Relaxed point defects in Ba2PI (R-3m)

Each is one defect in a periodic cell, named by the atoms that it adds and removes. Nearby atoms may have rearranged, and its site needn't be the most stable one. Unless it was free, the lattice is the bulk crystal's, which may come from another functional.

Ba in place of one P atom (Ba25I12P11, charge +2, atomic moments summing to 0.4 μB), relaxed in r2SCAN:
48
Lattice="9.5148 0 0 4.7574 8.24 0 0 0 24.9865" pbc="T T T"
Ba 4.84 5.725 2.309
Ba 2.442 1.608 2.358
Ba 7.264 1.593 2.36
Ba 9.641 5.691 2.367
P 4.83 3.011 4.004
P 7.236 7.117 3.998
P 12.017 7.1 4.059
P 9.58 2.976 4.168
Ba 4.904 0.29 5.547
Ba 7.143 4.463 5.527
Ba 0.138 0.213 5.698
Ba 12.015 4.378 5.65
I 8.838 6.797 8.368
I 1.802 2.227 8.544
I 4.921 5.088 8.545
I 7.448 0.508 8.642
Ba 8.078 3.715 9.23
Ba 4.614 2.136 10.937
Ba 11.483 6.039 10.854
Ba 6.946 6.564 11.314
Ba 9.638 1.769 11.581
P 7.135 3.596 12.383
P 2.451 3.558 12.807
P 9.5 7.783 12.753
Ba 4.738 5.046 14.299
Ba 9.503 5.01 14.316
Ba 7.001 0.975 14.371
Ba 2.649 1.041 14.686
I 11.933 6.56 16.635
I 9.496 2.418 16.684
I 7.145 6.472 16.702
I 4.943 2.583 16.809
Ba 2.455 4.045 19.247
Ba 4.827 8.13 19.233
Ba 9.603 8.14 19.237
Ba 7.239 4.031 19.29
P 2.448 1.299 20.812
P 7.208 1.289 20.85
P 4.829 5.42 20.862
P 9.603 5.441 20.866
Ba 4.817 2.69 22.5
Ba 9.585 2.702 22.492
Ba 7.204 6.833 22.509
Ba 11.965 6.829 22.524
I 0.087 0.123 24.943
I 2.449 4.208 24.94
I 7.237 4.21 24.946
I 4.845 0.1 24.979

Ba in place of one P atom (Ba25I12P11, charge +4, atomic moments summing to 0.2 μB), relaxed in r2SCAN:
48
Lattice="9.5148 0 0 4.7574 8.24 0 0 0 24.9865" pbc="T T T"
I 7.164 4.01 0.016
I 11.791 4.003 0.02
I 14.246 8.236 0.023
I 9.481 8.167 0.102
Ba 4.707 5.403 2.149
Ba 2.322 1.296 2.373
Ba 7.109 1.302 2.374
Ba 9.466 5.393 2.367
P 4.699 2.68 4
P 7.057 6.755 4.007
P 11.849 6.759 3.995
P 9.461 2.652 4.507
Ba 2.579 4.18 5.637
Ba 6.81 4.174 5.617
Ba 4.69 7.829 5.598
Ba 9.433 8.139 5.632
Ba 9.428 2.598 7.43
I 6.762 1.079 8.484
I 4.766 5.492 8.484
I 2.611 1.166 8.608
I 9.579 5.668 8.603
Ba 4.831 2.761 11.032
Ba 7.285 6.768 11.058
Ba 11.885 6.803 11.06
Ba 9.63 2.899 11.251
P 7.195 4.092 12.741
P 9.561 8.215 12.693
P 2.463 4.132 12.751
Ba 2.574 1.418 14.539
Ba 7.052 1.415 14.522
Ba 9.567 5.503 14.54
Ba 4.832 5.34 14.553
I 9.56 2.657 16.701
I 7.136 6.873 16.736
I 11.993 6.873 16.728
I 4.803 2.717 16.833
Ba 2.385 4.087 19.317
Ba 7.156 4.085 19.321
Ba 4.768 8.194 19.316
Ba 9.527 8.181 19.311
P 2.389 1.321 20.888
P 7.125 1.32 20.89
P 4.76 5.44 20.919
P 9.518 5.447 20.903
Ba 4.743 2.673 22.544
Ba 9.501 2.676 22.513
Ba 7.131 6.816 22.551
Ba 11.876 6.812 22.553

Ba in place of one P atom (Ba25I12P11, charge -2, atomic moments summing to 0.4 μB), loosely relaxed in r2SCAN:
48
Lattice="9.5148 0 0 4.7574 8.24 0 0 0 24.9865" pbc="T T T"
I 4.757 -0.001 0.002
I 2.379 4.121 0.001
I 7.135 4.121 0.002
I 4.756 8.239 0.002
Ba 2.379 1.372 2.477
Ba 7.149 1.372 2.473
Ba 4.765 5.505 2.469
Ba 9.52 5.498 2.488
P 4.757 2.744 4.082
P 9.512 2.74 4.126
P 7.129 6.863 4.127
P 11.897 6.865 4.127
Ba 4.751 0.014 5.79
Ba 2.392 4.096 5.793
Ba 7.104 4.093 5.804
Ba 14.26 8.229 5.838
I 2.41 1.388 8.249
I 4.756 5.447 8.246
I 9.507 5.481 8.197
I 7.095 1.389 8.25
Ba 9.517 2.921 10.691
Ba 7.29 6.783 10.688
Ba 11.73 6.775 10.68
Ba 4.759 2.75 10.822
P 7.134 4.121 12.487
P 11.891 4.121 12.487
P 9.513 8.239 12.487
Ba 14.269 8.237 12.487
Ba 9.509 5.489 14.154
Ba 2.539 1.465 14.292
Ba 6.979 1.458 14.286
Ba 4.752 5.317 14.284
I 9.514 2.795 16.729
I 7.176 6.852 16.728
I 11.861 6.854 16.729
I 4.764 2.759 16.779
Ba 0.01 0.014 19.146
Ba 7.166 4.144 19.182
Ba 11.878 4.142 19.194
Ba 9.519 8.229 19.188
P 2.374 1.372 20.851
P 7.14 1.374 20.852
P 4.759 5.502 20.85
P 9.512 5.499 20.894
Ba 4.749 2.744 22.483
Ba 9.506 2.737 22.499
Ba 7.12 6.866 22.503
Ba 11.892 6.865 22.498
